Relaxed point defects in K2Sn2O3 (P42/nnm)

Each is one defect in a periodic cell, named by the atoms that it adds and removes. Nearby atoms may have rearranged, and its site needn't be the most stable one. Unless it was free, the lattice is the bulk crystal's, which may come from another functional.

O in place of one Sn atom (K16O25Sn15, charge -4), loosely relaxed in r2SCAN+rVV10:
56
Lattice="-8.2792 -8.2792 0 8.2792 -8.2792 0 0 -8.2792 8.4472" pbc="T T T"
O -0.019 -6.059 0.006
Sn -2.002 -10.299 0.138
O -2.091 -8.254 0.062
O 2.185 -8.323 0.07
O 6.042 -8.271 0.08
O 0.017 -2.191 0.07
Sn 6.262 -10.303 0.18
O -5.844 -8.566 0.237
O -0.229 -14.199 0.27
K 2.405 -14.207 0.322
O 0.038 -10.424 0.294
K 0.145 -16.47 1.837
O 2.239 -5.98 1.904
K 0.111 -8.148 2.007
O -2.293 -10.319 2.142
K 0.043 -4.17 2.142
O 6.3 -10.26 2.212
K 4.104 -8.217 2.177
K 0.162 -12.555 2.283
K -4.184 -12.408 2.293
K -4.242 -8.146 2.27
O 1.839 -14.72 2.663
O -6.3 -12.33 4.048
O -4.098 -14.55 4.11
Sn -2.041 -18.632 4.235
Sn 2.198 -10.43 4.247
Sn -2.092 -10.333 4.166
Sn 2.088 -18.611 4.345
Sn -2.092 -14.453 4.302
Sn -6.213 -14.449 4.253
Sn 6.169 -14.42 4.322
O -1.921 -12.382 4.259
O 6.427 -12.379 4.399
O -4.12 -10.213 4.43
O 4.161 -14.656 4.531
O 4.225 -10.172 4.498
Sn 2.096 -14.496 4.569
O 1.972 -12.426 4.604
K -4.172 -12.433 6.128
K 4.244 -12.411 6.212
O 1.849 -10.037 6.204
O 6.359 -14.543 6.346
O -6.054 -14.229 6.269
O 1.916 -18.657 6.383
K -4.302 -16.399 6.411
O -2.107 -14.476 6.355
K -0.063 -12.328 6.385
K 0.121 -20.841 6.468
K 4.218 -16.584 6.452
K -0.015 -16.569 6.587
K 0.307 -7.896 6.797
Sn 2.084 -10.448 8.228
Sn 2.059 -18.632 8.426
Sn -2.05 -14.492 8.398
Sn 2.091 -14.488 8.398
Sn 6.128 -14.464 8.41

O in place of one Sn atom (K16O25Sn15, charge -1, atomic moments summing to 0.8 μB), loosely relaxed in r2SCAN+rVV10:
56
Lattice="-8.2792 -8.2792 0 8.2792 -8.2792 0 0 -8.2792 8.4472" pbc="T T T"
Sn 6.268 -10.303 0.038
O -0.009 -6.152 0.007
Sn -1.991 -10.35 0.095
O -5.861 -8.639 0.149
O -2.17 -8.297 0.052
O 6.237 -8.245 0.161
O 0 -2.274 0.209
O -0.817 -13.566 0.257
K 0.301 -16.174 1.638
K 0.037 -8.302 1.916
O 5.851 -10.597 2.004
O 2.157 -6.231 2.017
O -1.837 -10.453 2.108
K 4.154 -8.321 2.109
K -4.252 -8.14 2.084
K -0.04 -4.209 2.113
K 0.341 -12.469 2.178
K -4.052 -12.436 2.233
K 3.976 -12.612 2.253
O 2.104 -14.573 2.508
Sn 6.18 -10.398 4.014
O -6.318 -12.438 4.128
Sn -2.056 -10.385 4.117
O -4.12 -10.3 4.057
Sn 2.139 -6.195 4.051
O -4.104 -14.567 4.173
Sn -2.057 -14.478 4.278
Sn 6.171 -14.49 4.252
O -1.933 -12.429 4.298
O 6.295 -12.431 4.313
Sn -6.159 -10.401 4.266
Sn 2.14 -10.362 4.298
Sn 2.129 -14.459 4.445
O 2.046 -12.391 4.412
O 4.188 -10.16 4.436
O 4.177 -14.619 4.595
K -4.115 -12.473 6.125
K 4.186 -16.761 6.242
O 6.528 -14.767 6.22
K 4.165 -12.314 6.159
K -0.002 -20.707 6.327
O 2.251 -18.773 6.31
O -2.101 -14.577 6.317
K -0.031 -12.389 6.348
O 1.84 -10.24 6.282
K -0.045 -16.584 6.441
K -4.212 -16.538 6.475
K 0.325 -8.052 6.79
Sn 5.803 -14.61 8.102
O 0.5 -22.344 8.302
O 0.027 -18.591 8.263
Sn 2.055 -18.613 8.328
O 2.286 -16.565 8.341
Sn 2.037 -10.531 8.315
Sn -2.045 -14.549 8.354
Sn 2.044 -14.528 8.427

O in place of one Sn atom (K16O25Sn15, charge -3, atomic moments summing to 0.7 μB), loosely relaxed in r2SCAN+rVV10:
56
Lattice="-8.2792 -8.2792 0 8.2792 -8.2792 0 0 -8.2792 8.4472" pbc="T T T"
Sn 2.056 -10.351 0
O -2.099 -8.263 0.036
Sn 2.055 -6.235 0.032
O -0.02 -6.072 0.027
Sn -2.008 -10.307 0.13
O 2.171 -8.313 0.06
O 6.058 -8.27 0.078
O 0.012 -2.196 0.09
Sn 6.259 -10.303 0.181
O -5.863 -8.547 0.231
O -0.225 -14.176 0.254
K 2.371 -14.217 0.274
O 0.034 -10.417 0.265
K 0.147 -16.461 1.845
K 0.041 -8.214 2.012
O -2.273 -10.306 2.142
O 2.111 -6.12 2.059
K -0.01 -4.12 2.138
K -4.156 -12.37 2.233
O 6.28 -10.244 2.216
K 4.152 -8.282 2.166
K -4.241 -8.142 2.248
K 0.163 -12.541 2.272
O 1.837 -14.675 2.655
O -4.063 -14.534 4.044
O -6.281 -12.295 4.009
Sn -2.038 -18.631 4.24
Sn -6.1 -14.333 4.165
Sn -2.08 -10.321 4.168
Sn -2.049 -14.433 4.314
Sn 6.19 -14.416 4.332
O -1.919 -12.371 4.267
Sn 2.207 -10.445 4.265
Sn 2.115 -18.571 4.372
O 6.442 -12.377 4.399
O -4.106 -10.218 4.444
O 4.187 -14.672 4.491
O 4.229 -10.174 4.524
Sn 2.126 -14.492 4.565
O 1.996 -12.428 4.651
O -6.104 -14.322 6.167
K -4.142 -12.414 6.165
K 4.251 -12.424 6.227
O 1.821 -10.016 6.203
O 1.956 -18.714 6.403
K -4.294 -16.42 6.416
O -2.127 -14.454 6.362
O 6.348 -14.539 6.354
K -0.055 -12.323 6.403
K 0.09 -20.83 6.474
K 4.23 -16.568 6.458
K -0.019 -16.581 6.579
K 0.247 -7.936 6.792
Sn 2.072 -10.43 8.224
Sn -2.058 -14.503 8.406
Sn 6.132 -14.465 8.417

O in place of one Sn atom (K16O25Sn15, charge +1, atomic moments summing to 0.7 μB), loosely relaxed in r2SCAN+rVV10:
56
Lattice="-8.2792 -8.2792 0 8.2792 -8.2792 0 0 -8.2792 8.4472" pbc="T T T"
O -0.039 -2.421 0.035
O 0.114 -14.011 0.137
Sn -2.026 -10.268 0.05
Sn 6.235 -10.32 0.072
O 6.34 -8.254 0.075
Sn 2.049 -6.19 0.101
O -5.86 -8.866 0.342
O 1.269 -14.778 0.711
O 1.941 -14.014 1.777
K -0.033 -8.252 1.949
K 0.136 -16.81 1.961
K -0.022 -12.207 2.118
O 6.141 -10.398 2.103
O -2.057 -10.281 2.09
K 4.161 -8.293 2.133
K -4.074 -8.223 2.067
O 1.988 -6.333 2.119
K 4.165 -12.394 2.204
K -0.066 -4.213 2.153
K -4.108 -12.376 2.288
Sn 2.049 -14.449 3.984
O 4.086 -14.568 4.141
O -6.32 -12.418 4.131
Sn -2.093 -10.353 4.133
Sn 2.117 -6.18 4.144
O -4.131 -14.574 4.153
Sn -2.094 -14.466 4.25
O -1.965 -12.411 4.164
O 1.968 -12.447 4.205
Sn 2.106 -10.378 4.226
Sn 6.174 -10.379 4.152
O -4.133 -10.245 4.195
Sn 2.118 -18.667 4.344
Sn 6.168 -14.467 4.328
O 6.302 -12.432 4.251
O 4.141 -10.241 4.305
K -4.109 -12.437 6.14
K 4.157 -12.441 6.103
K -0.073 -12.425 6.226
O 1.911 -10.305 6.24
K 4.222 -16.586 6.282
O -2.111 -14.458 6.292
K 0.042 -20.663 6.353
O 2.18 -18.802 6.377
K -0.003 -16.528 6.444
O 6.247 -14.471 6.4
K -4.256 -16.545 6.484
K 0.282 -8.134 6.786
O 2.3 -16.471 8.245
Sn 1.98 -10.673 8.234
Sn -2.008 -14.481 8.318
O 0.039 -14.385 8.319
O 0.021 -18.594 8.394
Sn 2.067 -18.521 8.378
O -2.171 -16.511 8.409
Sn 6.236 -14.52 8.441

K in place of one O atom (K17O23Sn16, charge +1, atomic moments summing to 1.2 μB), loosely relaxed in r2SCAN+rVV10:
56
Lattice="-8.2792 -8.2792 0 8.2792 -8.2792 0 0 -8.2792 8.4472" pbc="T T T"
Sn 1.981 -10.323 0.026
Sn 6.236 -10.321 0.018
K -5.215 -8.285 0
O 6.05 -8.279 0.002
O -0.09 -6.184 0.003
O 0.013 -14.568 0.131
Sn 1.874 -13.742 0.159
Sn -2.117 -10.314 0.178
K 0.005 -8.23 1.949
K 0.009 -16.638 1.954
O 2.359 -14.674 1.958
K 4.079 -8.279 2.013
O 2.079 -6.075 2.006
O 6.31 -10.42 2.056
K -0.117 -12.232 2.248
O -2.015 -10.218 2.23
K -0.074 -4.243 2.151
K -4.164 -12.375 2.306
K 4.203 -12.381 2.275
K -3.87 -8.241 2.538
Sn 2.117 -14.47 4.047
Sn 2.098 -6.172 4.048
O -4.134 -14.589 4.107
Sn 6.194 -10.387 4.074
O 4.135 -10.281 4.076
Sn -2.096 -14.459 4.167
O -6.341 -12.418 4.22
O -1.987 -12.417 4.222
O 1.94 -12.418 4.222
O 6.331 -12.416 4.228
Sn -2.097 -10.376 4.277
O -4.135 -10.247 4.337
Sn 2.098 -18.665 4.399
O 4.136 -14.554 4.368
Sn 6.194 -14.447 4.372
Sn 2.118 -10.367 4.404
K -3.871 -16.592 5.907
K -4.163 -12.462 6.139
O -2.015 -14.617 6.213
K -0.12 -12.604 6.197
K 4.205 -12.456 6.175
K -0.071 -20.599 6.299
O 2.08 -18.77 6.442
K 4.082 -16.556 6.433
O 6.308 -14.423 6.39
K 0.005 -16.605 6.495
O 2.364 -10.167 6.494
K 0.008 -8.202 6.487
Sn -2.117 -14.522 8.267
Sn 1.867 -11.098 8.292
O 0.005 -10.275 8.302
O -0.091 -18.652 8.442
O -2.484 -16.557 8.446
O 2.093 -16.558 8.444
Sn 1.982 -14.514 8.421
Sn 6.242 -14.517 8.428

K in place of one O atom (K17O23Sn16, charge +3), relaxed in r2SCAN+rVV10:
56
Lattice="-8.2792 -8.2792 0 8.2792 -8.2792 0 0 -8.2792 8.4472" pbc="T T T"
O 0.125 -14.318 0.034
K -5.437 -8.284 0.002
O -2.678 -8.28 0
O 2.265 -8.282 0.001
O -0.152 -6.299 0.037
Sn -1.954 -2.05 0.035
Sn 1.99 -13.608 0.14
Sn 1.87 -6.277 0.097
Sn -2.189 -10.291 0.156
O 2.351 -14.51 1.916
K -0.039 -16.577 2.028
K 4.158 -8.286 2.036
O 6.298 -10.393 2.06
K -0.044 -8.27 2.053
O 2 -6.195 2.097
K -0.159 -12.241 2.24
O -2.06 -10.236 2.2
K -0.097 -4.257 2.199
K -4.109 -12.442 2.342
K 4.273 -12.379 2.309
K -3.883 -8.214 2.517
Sn 2.125 -14.445 4.039
O -4.131 -14.605 4.114
Sn 6.197 -10.385 4.085
O 4.135 -10.298 4.085
Sn 2.112 -6.175 4.139
Sn -2.099 -14.465 4.198
O -6.309 -12.419 4.223
O -1.985 -12.419 4.223
O 1.908 -12.419 4.222
O 6.34 -12.418 4.224
Sn -2.097 -10.373 4.248
Sn -6.166 -10.384 4.305
O -4.13 -10.234 4.332
O 4.136 -14.538 4.358
Sn 6.199 -14.451 4.359
Sn 2.125 -10.393 4.409
K -3.884 -16.623 5.929
K 4.274 -12.46 6.137
K -4.109 -12.398 6.104
K -0.097 -20.581 6.247
O -2.062 -14.602 6.247
K -0.16 -12.598 6.206
O 2 -18.641 6.346
K -0.044 -16.565 6.39
K 4.158 -16.554 6.409
O 6.299 -14.446 6.384
K -0.038 -8.257 6.418
O 2.357 -10.33 6.532
Sn 1.865 -18.565 8.346
Sn -2.188 -14.547 8.291
Sn 1.989 -11.234 8.305
Sn -1.962 -22.789 8.41
O -0.155 -18.528 8.406
O 6.316 -16.559 8.446
O 0.134 -10.505 8.417

K in place of one O atom (K17O23Sn16, charge -1), relaxed in r2SCAN+rVV10:
56
Lattice="-8.2792 -8.2792 0 8.2792 -8.2792 0 0 -8.2792 8.4472" pbc="T T T"
O -0.089 -10.382 0.019
Sn 6.194 -10.332 0.013
O 2.018 -8.279 0.002
O 5.998 -8.281 0.003
Sn 1.864 -13.722 0.107
Sn 2.02 -10.361 0.067
O -0.027 -14.601 0.157
Sn -2.107 -10.32 0.21
K 0.063 -16.685 1.894
K 0.024 -8.204 1.9
O 2.36 -14.693 1.958
K 4.04 -8.261 1.989
O 2.092 -6.044 1.989
O 6.324 -10.429 2.062
K -0.056 -4.238 2.114
K -0.081 -12.231 2.234
K -4.191 -12.36 2.289
K 4.162 -12.383 2.251
O -1.98 -10.194 2.268
K -3.894 -8.266 2.537
Sn 2.107 -14.479 4.03
Sn 2.089 -6.175 4.042
O -4.127 -14.583 4.079
Sn -2.086 -14.453 4.136
Sn 6.189 -10.387 4.078
O 4.133 -10.267 4.076
O -6.352 -12.417 4.222
O -1.981 -12.413 4.226
O 1.953 -12.419 4.227
O 6.324 -12.416 4.23
Sn -2.091 -10.373 4.308
Sn 2.085 -18.658 4.402
O 4.133 -14.57 4.366
Sn 6.19 -14.447 4.367
Sn 2.112 -10.361 4.435
O -4.132 -10.251 4.359
K -3.883 -16.565 5.902
O -1.977 -14.635 6.176
K -0.085 -12.591 6.225
K -4.193 -12.475 6.155
K 4.166 -12.459 6.202
K -0.049 -20.608 6.335
O 6.32 -14.419 6.383
O 2.086 -18.796 6.456
K 0.026 -16.625 6.544
K 4.041 -16.568 6.457
O 2.375 -10.15 6.503
K 0.059 -8.173 6.537
Sn -2.109 -14.513 8.235
O -0.06 -10.282 8.245
K -5.16 -16.558 8.438
O -2.429 -16.557 8.442
O -0.088 -14.451 8.429
Sn 2.022 -14.473 8.375
Sn 6.22 -14.514 8.433
Sn 1.854 -11.104 8.36

K in place of one O atom (K17O23Sn16, charge +2, atomic moments summing to 0.6 μB), loosely relaxed in r2SCAN+rVV10:
56
Lattice="-8.2792 -8.2792 0 8.2792 -8.2792 0 0 -8.2792 8.4472" pbc="T T T"
Sn 1.926 -10.307 0.008
K -5.255 -8.288 0.012
O -2.557 -8.279 -0.001
O -0.141 -6.221 0.029
Sn -2.012 -2.056 0.024
O 0.057 -14.452 0.111
Sn 1.926 -13.682 0.164
Sn -2.15 -10.304 0.175
O 2.358 -14.624 1.944
K -0.012 -16.602 1.979
K 4.114 -8.275 2.005
K -0.028 -8.237 1.992
O 2.079 -6.053 2
O 6.314 -10.415 2.055
K -0.141 -12.236 2.247
O -2.035 -10.219 2.223
K -0.091 -4.24 2.171
K -4.145 -12.387 2.327
K 4.238 -12.387 2.299
K -3.867 -8.223 2.55
Sn 2.094 -6.171 4.048
O -4.143 -14.596 4.11
Sn 2.121 -14.46 4.051
Sn 6.198 -10.385 4.076
O 4.136 -10.288 4.077
Sn -2.106 -14.462 4.174
O -6.339 -12.419 4.221
O -1.994 -12.42 4.221
O 1.927 -12.42 4.221
O 6.34 -12.414 4.23
Sn -2.105 -10.378 4.269
O -4.142 -10.243 4.331
Sn 2.095 -18.668 4.401
O 4.138 -14.545 4.371
Sn 6.199 -14.446 4.37
Sn 2.121 -10.381 4.393
K -3.884 -16.604 5.902
K -4.152 -12.455 6.121
K 4.251 -12.447 6.146
O -2.036 -14.618 6.22
K -0.151 -12.601 6.189
K -0.08 -20.601 6.29
O 2.08 -18.781 6.446
K -0.03 -16.595 6.45
K 4.124 -16.563 6.432
O 6.312 -14.431 6.39
O 2.359 -10.241 6.509
K -0.005 -8.237 6.471
Sn -2.168 -14.529 8.268
Sn 1.927 -11.17 8.283
O 0.061 -10.416 8.333
Sn -2.007 -22.795 8.42
O -0.124 -18.593 8.422
O 6.179 -16.566 8.446
O 2.186 -16.532 8.423
Sn 1.902 -14.499 8.443

K in place of one Sn atom (K17O24Sn15, charge -1), loosely relaxed in r2SCAN+rVV10:
56
Lattice="-8.2792 -8.2792 0 8.2792 -8.2792 0 0 -8.2792 8.4472" pbc="T T T"
O 2.158 -8.317 0.032
O -0.031 -6.106 0.035
Sn -2.048 -10.331 0.065
Sn 6.245 -10.321 0.076
Sn 2.03 -6.258 0.099
K 0.183 -16.377 1.72
K -0.024 -8.293 1.954
K 0.053 -12.538 2.08
O -2.091 -10.361 2.091
O 6.189 -10.367 2.109
K 4.163 -8.286 2.108
K -4.258 -8.221 2.081
O 2.047 -6.214 2.145
K -0.005 -4.122 2.113
O 2.039 -14.521 2.286
K -4.149 -12.425 2.268
K 4.103 -12.46 2.388
Sn -2.095 -10.365 4.116
Sn 6.178 -10.375 4.133
Sn 2.081 -14.473 4.239
O -1.968 -12.418 4.223
O 6.326 -12.42 4.214
O -4.146 -10.271 4.225
O 4.136 -10.245 4.212
Sn 2.093 -6.198 4.174
Sn 2.088 -18.667 4.326
O -4.148 -14.589 4.265
O 4.151 -14.603 4.261
Sn -2.099 -14.47 4.291
Sn 6.172 -14.48 4.286
O -6.323 -12.437 4.274
O 1.942 -12.402 4.259
Sn 2.081 -10.379 4.286
K -4.051 -12.35 6.084
K 4.109 -12.448 6.16
K -0.105 -20.699 6.345
K -4.13 -16.663 6.342
K 4.145 -16.548 6.344
O -2.092 -14.479 6.332
O 6.164 -14.513 6.299
K 0.015 -12.412 6.338
O 2.046 -10.405 6.299
O 2.108 -18.691 6.366
K 0.002 -16.561 6.505
K 0.073 -8.205 6.67
K -5.963 -14.245 8.291
O -0.184 -22.493 8.412
O -0.006 -18.712 8.441
Sn 2.027 -18.627 8.396
O -5.926 -16.749 8.418
O -2.16 -16.564 8.434
O 6.057 -16.573 8.435
Sn -2.061 -14.527 8.366
Sn 6.142 -14.49 8.354
O -0.01 -10.47 8.442
Sn 2.068 -10.42 8.353

Sn in place of one O atom (K16O23Sn17, charge +2), loosely relaxed in r2SCAN+rVV10:
56
Lattice="-8.2792 -8.2792 0 8.2792 -8.2792 0 0 -8.2792 8.4472" pbc="T T T"
Sn -1.962 -14.521 0.007
O 6.186 -8.292 0.015
Sn -1.986 -2.055 0.023
O 0.09 -14.448 0.117
Sn 2.066 -13.99 0.113
O 2.159 -8.363 0.078
O -0.277 -6.439 0.114
Sn -2.227 -10.397 0.193
K 0.102 -16.602 1.937
O 6.405 -10.459 2.047
K 4.134 -8.257 1.968
O 2.033 -6.084 1.975
O 2.302 -14.399 2.107
K 0.019 -8.284 2.077
K -0.007 -12.293 2.216
O -2.022 -10.119 2.203
K -0.145 -4.35 2.16
K -4.148 -12.354 2.305
K 4.207 -12.37 2.285
K -3.976 -8.165 2.627
O -4.086 -14.468 3.989
O 4.149 -10.258 3.989
Sn 2.136 -6.13 4.012
Sn -2.042 -14.392 4.123
Sn 6.223 -10.411 4.061
Sn 2.093 -14.381 4.188
O -6.356 -12.383 4.156
O -1.898 -12.365 4.174
O 6.301 -12.432 4.243
O -4.124 -10.261 4.343
Sn -2.083 -10.327 4.251
Sn 2.102 -18.638 4.375
Sn 6.16 -14.46 4.41
O 4.102 -14.553 4.498
O 1.982 -12.327 4.491
Sn 2.178 -10.302 4.48
K -3.808 -16.488 5.638
K -4.156 -12.41 6.106
O -2.042 -14.572 6.2
K 4.26 -12.459 6.235
K -0.037 -20.648 6.289
K -0.17 -12.558 6.276
O 2.056 -18.745 6.415
K -0.041 -16.618 6.379
O 6.338 -14.419 6.423
K 4.106 -16.589 6.485
K 0.025 -8.183 6.488
O 2.613 -9.986 6.661
Sn -2.275 -14.588 8.233
O 0.065 -10.405 8.203
O -0.24 -18.54 8.297
Sn -5.194 -16.845 8.283
O -3.024 -16.677 8.276
Sn 1.829 -18.648 8.428
Sn 1.809 -14.625 8.416
Sn 1.942 -11.124 8.398

Sn in place of one O atom (K16O23Sn17, charge +4), loosely relaxed in r2SCAN+rVV10:
56
Lattice="-8.2792 -8.2792 0 8.2792 -8.2792 0 0 -8.2792 8.4472" pbc="T T T"
Sn -2.106 -10.358 0.054
Sn 6.253 -10.325 0.118
O 2.205 -8.405 0.148
O 6.272 -8.273 0.105
Sn 1.969 -6.325 0.054
O 0.04 -2.192 0.124
Sn -6.409 -7.862 0.672
O 2.358 -14.422 1.821
K 0.003 -8.316 1.964
O 2.106 -6.145 2.048
O 6.098 -10.415 2.146
O -1.994 -10.348 2.089
K -4.059 -12.474 2.24
K -0.066 -12.38 2.176
K 4.074 -8.28 2.167
K -0.126 -4.227 2.157
K -3.717 -8.25 2.291
K -0.547 -16.673 2.444
K 4.245 -12.395 2.382
Sn 2.141 -14.495 4.047
O -6.347 -12.289 4.101
Sn -2.034 -10.392 4.118
Sn -6.091 -10.283 4.136
Sn 2.049 -6.069 4.084
O -4.221 -14.534 4.248
O 1.96 -12.484 4.185
O -1.959 -12.431 4.17
Sn 6.089 -10.446 4.21
O -4.076 -10.169 4.206
O 4.132 -14.637 4.341
Sn -2.196 -14.452 4.341
Sn 6.199 -14.506 4.335
O 6.258 -12.473 4.263
Sn 2.061 -10.439 4.326
O 4.075 -10.292 4.278
K -4.009 -12.262 5.986
K -0.068 -20.584 6.118
O 1.962 -18.41 6.157
K -4.135 -16.571 6.246
K -0.116 -12.541 6.249
K 4.178 -12.533 6.188
K -0.045 -8.396 6.282
K 4.206 -16.557 6.398
K -0.139 -16.511 6.431
O 6.371 -14.543 6.374
O -2.179 -14.409 6.37
O 2.03 -10.37 6.403
Sn 1.907 -18.612 8.149
Sn 2.333 -21.835 8.28
Sn 1.987 -10.89 8.33
O 0.477 -23.01 8.361
Sn -1.759 -22.836 8.376
O -0.055 -18.872 8.383
O -2.247 -16.601 8.383
Sn -2.108 -14.552 8.384
O -0.052 -14.435 8.424

Sn in place of one O atom (K16O23Sn17, charge -2), loosely relaxed in r2SCAN+rVV10:
56
Lattice="-8.2792 -8.2792 0 8.2792 -8.2792 0 0 -8.2792 8.4472" pbc="T T T"
O -0.166 -14.352 0.002
O 2.109 -8.276 0.003
Sn 6.107 -6.225 0.005
O -0.093 -2.186 0.038
O -0.005 -10.621 0.058
Sn 2.027 -10.368 0.05
Sn -2.05 -10.219 0.139
Sn 1.87 -14.1 0.392
K -0.027 -16.658 1.86
O 6.055 -10.486 1.996
K 4.086 -8.302 2.011
K 0.079 -8.197 1.954
O 2.086 -6.079 2.033
K 0.011 -4.182 2.042
K -0.121 -12.33 2.154
O -2.066 -10.205 2.215
K 4.136 -12.469 2.264
K -4.192 -12.331 2.259
O 1.502 -14.604 2.404
K -3.993 -8.288 2.644
O -4.077 -14.54 4.043
Sn 6.214 -10.469 4.009
O 1.918 -12.373 4.084
Sn 2.14 -6.222 4.068
O 4.085 -14.467 4.223
Sn -2.022 -14.411 4.169
O 6.424 -12.475 4.185
O -1.924 -12.385 4.219
Sn 2.082 -10.355 4.201
O 4.166 -10.411 4.225
Sn 2.001 -14.39 4.318
O -6.332 -12.467 4.289
Sn -2.08 -10.36 4.257
Sn 2.101 -18.716 4.419
Sn 6.137 -14.476 4.391
O -4.126 -10.333 4.397
K -3.591 -16.614 5.711
O -1.968 -14.551 6.209
K -4.198 -12.577 6.231
K 4.113 -12.374 6.179
O 1.668 -10.426 6.156
K -0.088 -12.441 6.337
K -0.025 -20.722 6.415
O 2.086 -18.754 6.446
K 4.053 -16.557 6.43
O 6.056 -14.386 6.411
K 0.127 -16.593 6.488
K 0.027 -8.2 6.564
Sn -5.154 -16.362 8.223
Sn 1.978 -10.597 8.221
Sn -2.048 -14.584 8.291
O 6.004 -16.573 8.437
O -1.608 -16.549 8.404
Sn 2.053 -14.465 8.432
O 0.023 -14.22 8.398
Sn -2.109 -10.356 8.411

Sn in place of one O atom (K16O23Sn17, charge -4), loosely relaxed in r2SCAN+rVV10:
56
Lattice="-8.2792 -8.2792 0 8.2792 -8.2792 0 0 -8.2792 8.4472" pbc="T T T"
Sn -6.35 -10.031 0.018
O -1.978 -8.304 0.018
O 2.151 -8.184 0.028
Sn -6.01 -6.294 0.009
O -0.018 -6.027 0.05
O -0.247 -14.475 0.068
Sn -1.89 -10.344 0.097
Sn 2.05 -6.098 0.068
K -0.827 -16.597 1.778
K 0.124 -8.207 1.92
K 0.027 -12.603 2.019
O 5.869 -10.434 2.014
K 0.009 -4.071 2.044
K 3.978 -8.277 2.098
K 3.967 -12.448 2.174
O -1.781 -10.401 2.15
O 2.068 -6.146 2.159
K -4.144 -12.495 2.312
K -3.415 -8.257 2.288
Sn 1.933 -15.848 2.525
O 1.842 -12.277 3.958
Sn -6.167 -10.431 4.148
O -4.055 -10.324 4.128
Sn 6.155 -10.273 4.066
O -4.141 -14.716 4.235
O -1.949 -12.518 4.2
Sn -2.016 -10.5 4.195
Sn 2.065 -6.25 4.226
Sn -2.057 -14.572 4.294
Sn 6.261 -14.21 4.267
O 4.26 -14.067 4.27
O 6.682 -12.211 4.351
O 4.146 -10.346 4.409
O -6.153 -12.516 4.513
Sn 2.073 -10.333 4.494
Sn 2.147 -14.213 4.684
K 4.104 -16.476 6.114
O 2.065 -18.325 6.176
K -4.095 -12.519 6.169
K -3.96 -16.576 6.338
O -2.009 -14.496 6.335
O 6.216 -14.417 6.29
K 4.259 -12.308 6.358
K 0.154 -20.786 6.463
K 0.054 -16.431 6.5
K -0.069 -12.418 6.465
O 2.062 -10.753 6.485
K -0.194 -8.162 6.462
O -6.199 -16.464 7.6
Sn 2.18 -18.511 8.205
O 5.739 -16.647 8.253
Sn 6.042 -14.527 8.314
O 0.138 -18.746 8.385
Sn 6.049 -18.723 8.386
Sn -2.175 -14.473 8.395
O -0.164 -10.286 8.421

Sn in place of one O atom (K16O23Sn17, charge +3, atomic moments summing to 0.6 μB), loosely relaxed in r2SCAN+rVV10:
56
Lattice="-8.2792 -8.2792 0 8.2792 -8.2792 0 0 -8.2792 8.4472" pbc="T T T"
Sn -1.963 -14.534 0.005
O 2.166 -8.283 0.006
O 6.232 -8.308 0.011
Sn 1.758 -6.298 0.006
Sn -1.989 -2.071 0.027
O 0.1 -14.427 0.114
O -0.293 -6.431 0.111
Sn 2.064 -14.039 0.163
Sn -2.195 -10.408 0.187
K 0.076 -16.609 1.965
O 6.421 -10.465 2.045
K 4.132 -8.252 1.955
O 2.021 -6.088 1.992
K 0.007 -8.28 2.101
O 2.261 -14.342 2.151
K 0.007 -12.266 2.231
O -2.029 -10.107 2.188
K -0.161 -4.349 2.205
K -4.131 -12.359 2.32
K 4.215 -12.375 2.302
K -3.989 -8.144 2.621
O -4.087 -14.476 3.981
O 4.147 -10.262 3.975
Sn 2.141 -6.134 4.038
Sn -2.048 -14.385 4.121
Sn 6.225 -10.411 4.059
Sn 2.104 -14.372 4.237
O -6.359 -12.394 4.177
O -1.913 -12.36 4.156
Sn -2.095 -10.322 4.234
O 6.306 -12.429 4.256
O -4.134 -10.255 4.311
Sn 2.098 -18.644 4.35
Sn 6.17 -14.459 4.415
O 4.113 -14.55 4.501
O 1.982 -12.332 4.538
Sn 2.187 -10.318 4.491
K -3.8 -16.49 5.611
K -4.161 -12.396 6.094
O -2.066 -14.564 6.204
K -0.214 -12.55 6.241
K 4.302 -12.444 6.224
K -0.029 -20.646 6.294
K -0.056 -16.606 6.347
O 2.06 -18.715 6.394
O 6.349 -14.424 6.428
K 4.13 -16.586 6.459
K 0.001 -8.203 6.469
O 2.655 -10.063 6.695
O -3.06 -16.694 8.249
Sn -2.293 -14.583 8.227
O 0.079 -10.486 8.179
O -0.213 -18.493 8.307
Sn -5.159 -16.916 8.254
Sn 1.847 -18.585 8.396
Sn 1.928 -11.192 8.413

Sn in place of one O atom (K16O23Sn17, charge +1, atomic moments summing to 0.6 μB), loosely relaxed in r2SCAN+rVV10:
56
Lattice="-8.2792 -8.2792 0 8.2792 -8.2792 0 0 -8.2792 8.4472" pbc="T T T"
Sn 6.094 -10.345 0.048
Sn 2.051 -6.29 0.034
Sn 6.198 -6.231 0.003
Sn 1.745 -2.907 0.036
O -0.038 -14.37 0.13
Sn 1.975 -14.109 0.054
Sn -2.093 -10.278 0.101
O 2.168 -8.358 0.061
O 6.101 -8.284 0.055
K -0.033 -16.618 1.928
K 0.026 -8.252 1.918
O 2.246 -14.482 2.052
K -0.03 -12.287 2.146
O 6.17 -10.467 2.075
O -2.045 -10.214 2.147
K 4.101 -8.283 2.078
O 2.032 -6.183 2.073
K -0.163 -4.354 2.21
K 4.143 -12.392 2.314
K -4.129 -12.335 2.282
K -3.861 -8.111 2.384
O -4.085 -14.505 4.093
Sn -6.138 -14.426 4.102
Sn -2.041 -14.372 4.142
Sn 2.079 -14.414 4.126
Sn 6.208 -10.407 4.096
O -6.343 -12.386 4.16
O -1.934 -12.342 4.158
Sn -2.101 -10.305 4.18
O 4.151 -10.272 4.24
O -4.141 -10.214 4.249
Sn 2.094 -18.629 4.328
O 6.313 -12.427 4.29
O 1.957 -12.343 4.339
O 4.102 -14.534 4.363
Sn 6.152 -14.459 4.397
Sn 2.134 -10.306 4.46
K -3.634 -16.497 5.901
K -4.137 -12.407 6.114
O -1.971 -14.464 6.195
K -0.122 -12.496 6.197
K 4.205 -12.427 6.227
K -0.041 -20.65 6.324
O 2.078 -18.693 6.37
K 4.084 -16.564 6.403
O 6.233 -14.476 6.414
K 0.061 -16.578 6.493
K -0.132 -8.256 6.51
O 2.264 -10.133 6.636
Sn -5.507 -16.958 8.25
Sn -2.023 -14.476 8.254
O -0.162 -10.566 8.302
O -0.055 -18.774 8.431
Sn 1.994 -18.675 8.41
O -2.081 -16.515 8.372
O 0.01 -14.358 8.378
